Relaxed surfaces of FeNi3Ge4 (R3)

Miller indices refer to the conventional cell with roughly a = 6.6 Å, c = 8.1 Å. A slab's termination, or an adsorbate's site, needn't be the most stable one. Unless it was free, the lattice is the bulk crystal's, which may come from another functional.

A (10-11) slab (4 Fe, 16 Ge and 12 Ni atoms, net moment 0.4 μB), relaxed in r2SCAN with the first 16 atoms held:
32
Lattice="4.6828 0 0 -0.0135 4.6696 0 0 0 31.4706" pbc="T T F"
Ni 4.033 2.927 11.717
Ge 1.597 3.894 11.797
Ge 3.981 0.698 12.674
Ni 1.746 1.642 12.726
Fe 0.664 3.972 14.037
Ge 3.101 3.052 14.13
Ge 0.784 1.552 14.961
Ni 3.038 0.624 15.106
Ni 4.051 2.906 16.365
Ge 1.614 3.873 16.445
Ge 3.999 0.677 17.321
Ni 1.764 1.621 17.373
Fe 0.682 3.95 18.684
Ge 3.119 3.031 18.777
Ge 0.802 1.531 19.609
Ni 3.056 0.602 19.753
Ge 1.746 3.77 7.046
Ni 4.152 2.912 7.348
Ge 4.166 0.608 7.634
Ni 1.88 1.588 8.156
Fe 0.728 4.008 9.422
Ge 3.111 3.163 9.46
Ge 0.72 1.589 10.219
Ni 3.018 0.658 10.505
Ni 4.064 2.882 20.979
Ge 1.664 3.849 21.144
Ge 4.036 0.696 21.98
Ni 1.741 1.613 21.959
Fe 0.657 3.85 23.33
Ge 3.04 2.918 23.75
Ni 2.966 0.562 24.048
Ge 0.739 1.425 24.377

A (10-11) slab (4 Fe, 16 Ge and 12 Ni atoms, net moment 0.9 μB), relaxed in r2SCAN with the first 16 atoms held:
32
Lattice="4.6828 0 0 -0.0135 4.6696 0 0 0 31.419" pbc="T T F"
Fe 0.646 3.993 11.717
Ge 3.083 3.073 11.811
Ge 0.766 1.573 12.642
Ni 3.02 0.645 12.786
Ni 4.033 2.927 14.046
Ge 1.597 3.894 14.125
Ge 3.981 0.698 15.002
Ni 1.746 1.642 15.054
Fe 0.664 3.972 16.365
Ge 3.101 3.052 16.458
Ge 0.784 1.552 17.29
Ni 3.038 0.624 17.434
Ni 4.051 2.906 18.693
Ge 1.614 3.873 18.773
Ge 3.999 0.677 19.65
Ni 1.764 1.621 19.701
Ge 3.003 3.185 7.022
Fe 0.6 4.037 7.256
Ge 0.6 1.686 7.667
Ni 2.916 0.651 8.197
Ni 3.969 2.937 9.41
Ge 1.6 3.825 9.493
Ge 4.02 0.71 10.274
Ni 1.747 1.619 10.47
Fe 0.689 3.938 20.99
Ge 3.082 3.031 21.199
Ni 3.118 0.588 22.036
Ge 0.808 1.496 21.958
Ni 4.195 3.011 23.292
Ge 1.803 3.994 23.898
Ni 1.855 1.679 24.047
Ge 4.116 0.819 24.387

A (11-20) slab (8 Fe, 32 Ge and 24 Ni atoms), relaxed in r2SCAN with the first 20 atoms held:
64
Lattice="6.6227 0 0 -0.0549 9.2949 0 0 0 26.882" pbc="T T F"
Ni 3.249 3.975 11.718
Ni 3.222 8.622 11.718
Ni 1.642 1.707 11.907
Ni 1.615 6.354 11.907
Fe 5.686 0.638 12.607
Ge 0.998 3.922 12.624
Fe 5.659 5.285 12.607
Ge 0.971 8.57 12.624
Ge 4.943 3.045 13.209
Ge 4.915 7.693 13.209
Ge 3.31 0.73 13.673
Ge 3.283 5.378 13.673
Ni 2.533 2.965 14.241
Ni 2.506 7.612 14.241
Ge 0.575 1.562 14.278
Ge 0.547 6.209 14.278
Ni 6.551 3.973 15.019
Ni 6.524 8.62 15.019
Ni 4.945 1.705 15.209
Ni 4.917 6.353 15.209
Ge 2.977 0.678 7.03
Ge 2.95 5.325 7.03
Ge 0.435 1.682 7.6
Ge 0.408 6.33 7.6
Ni 2.461 2.929 7.759
Ni 2.433 7.577 7.759
Ni -0.004 4.069 8.538
Ni -0.031 8.716 8.538
Ni 4.909 1.626 8.607
Ni 4.882 6.273 8.607
Ge 4.316 3.897 8.931
Ge 4.288 8.545 8.931
Fe 2.368 0.612 9.401
Fe 2.341 5.26 9.401
Ge 1.637 3.026 9.928
Ge 1.61 7.673 9.928
Ge 6.611 0.789 10.385
Ge 6.584 5.436 10.385
Ge 3.911 1.532 10.93
Ni 5.765 3.01 10.912
Ge 3.883 6.179 10.93
Ni 5.737 7.657 10.912
Fe 2.392 0.669 15.921
Fe 2.364 5.316 15.921
Ge 4.279 3.911 15.961
Ge 4.252 8.558 15.961
Ge 1.632 3.085 16.499
Ge 1.605 7.733 16.499
Ge 6.583 0.709 16.951
Ge 6.556 5.356 16.951
Ni 5.812 2.944 17.457
Ni 5.784 7.592 17.457
Ge 3.778 1.508 17.915
Ge 3.751 6.155 17.915
Ni 3.314 3.855 18.3
Ni 3.287 8.503 18.3
Ni 1.464 1.805 18.399
Ni 1.436 6.452 18.399
Fe 5.699 0.621 19.17
Fe 5.672 5.268 19.17
Ge 1.123 4.029 19.302
Ge 1.096 8.676 19.302
Ge 5.192 2.992 19.838
Ge 5.164 7.64 19.838

A (01-12) slab (8 Fe, 32 Ge and 24 Ni atoms), relaxed in r2SCAN with the first 26 atoms held:
64
Lattice="4.6696 0 0 -0.015 13.1698 0 0 0 26.9451" pbc="T T F"
Ni 0.636 2.346 11.017
Ni 0.628 8.931 11.017
Ni 1.637 4.847 11.726
Ni 1.629 11.432 11.726
Fe 3.97 6.534 11.896
Fe 3.962 13.119 11.896
Ge 1.557 0.522 12.631
Ni 2.915 2.513 12.629
Ge 1.55 7.107 12.631
Ni 2.908 9.098 12.629
Ge 0.686 3.229 13.265
Ge 0.679 9.814 13.265
Ge 3.043 4.875 13.68
Ge 3.036 11.46 13.68
Ge 3.876 0.975 14.272
Ni 0.615 5.614 14.322
Ge 3.868 7.56 14.272
Ni 0.607 12.199 14.322
Ni 1.623 1.53 15.031
Ni 1.616 8.114 15.031
Fe 3.956 3.216 15.201
Fe 3.948 9.801 15.201
Ge 1.536 3.789 15.936
Ni 2.894 5.78 15.933
Ge 1.529 10.374 15.936
Ni 2.887 12.365 15.933
Ge 2.943 5.217 7.015
Ge 2.935 11.802 7.015
Ge 3.954 1.048 7.581
Ge 3.947 7.633 7.581
Ni 0.521 5.642 7.854
Ni 0.513 12.227 7.854
Ni 1.696 1.431 8.529
Ni 1.688 8.016 8.529
Fe 3.891 3.229 8.586
Fe 3.883 9.814 8.586
Ge 1.528 3.735 8.764
Ge 1.521 10.32 8.764
Ni 2.869 5.753 9.425
Ni 2.861 12.338 9.425
Ge 0.667 6.483 9.991
Ge 0.659 13.068 9.991
Ge 3.083 1.597 10.377
Ge 3.075 8.181 10.377
Ge 3.872 4.249 10.924
Ge 3.865 10.834 10.924
Ge 0.652 6.462 16.582
Ge 0.644 13.047 16.582
Ge 3.008 1.583 16.958
Ge 3.001 8.168 16.958
Ni 0.552 2.324 17.5
Ni 0.545 8.909 17.5
Ni 1.586 4.776 18.151
Ni 1.578 11.361 18.151
Ge 3.889 4.204 18.31
Ge 3.882 10.789 18.31
Fe 3.966 0.008 18.513
Fe 3.959 6.593 18.513
Ni 2.606 2.366 19.099
Ni 2.598 8.951 19.099
Ge 1.631 0.204 19.372
Ge 1.623 6.789 19.372
Ge 0.211 2.206 19.976
Ge 0.203 8.791 19.976

A (11-23) slab (6 Fe, 24 Ge and 18 Ni atoms, net moment 0.2 μB), relaxed in r2SCAN with the first 16 atoms held:
48
Lattice="4.6696 0 0 -0.0286 10.392 0 0 0 25.2932" pbc="T T F"
Ni 2.915 5.005 11.305
Ge 3.868 10.314 11.258
Fe 3.977 2.342 11.426
Ge 3.043 7.58 11.551
Ge 0.686 5.887 11.681
Ni 1.644 0.689 11.802
Ge 1.557 3.119 11.941
Ni 0.615 8.484 11.924
Ge 3.876 4.071 13.353
Ni 2.894 9.154 13.399
Fe 3.956 6.491 13.52
Ge 3.051 1.337 13.645
Ge 0.665 10.036 13.775
Ni 1.623 4.837 13.896
Ni 0.622 2.241 14.019
Ge 1.536 7.267 14.035
Ge 3.87 1.967 7.015
Ge 1.512 5.121 7.147
Ge 0.423 8.014 7.235
Ge 2.853 9.718 7.245
Fe 3.909 4.37 7.371
Ni 2.684 7.129 7.449
Ni 1.657 2.821 7.73
Ni 0.475 0.155 7.863
Ge 3.998 6.179 9.087
Ni 2.854 0.833 9.285
Fe 3.89 8.599 9.378
Ge 3.034 3.455 9.484
Ge 0.628 1.764 9.552
Ge 1.495 9.281 9.686
Ni 1.642 6.924 9.787
Ni 0.645 4.325 9.86
Ni 2.953 2.928 15.45
Fe 4.003 0.313 15.584
Ge 3.828 8.308 15.595
Ge 2.998 5.474 15.724
Ge 0.659 3.765 15.88
Ni 0.545 6.414 16.037
Ni 1.558 8.967 15.956
Ge 1.657 1.03 16.203
Ni 2.786 7.074 17.433
Fe 3.921 4.473 17.681
Ni 1.662 2.824 17.825
Ni 0.429 0.051 17.877
Ge 3.927 2.078 18.047
Ge 0.499 7.833 18.128
Ge 2.79 9.599 18.071
Ge 1.548 5.202 18.299
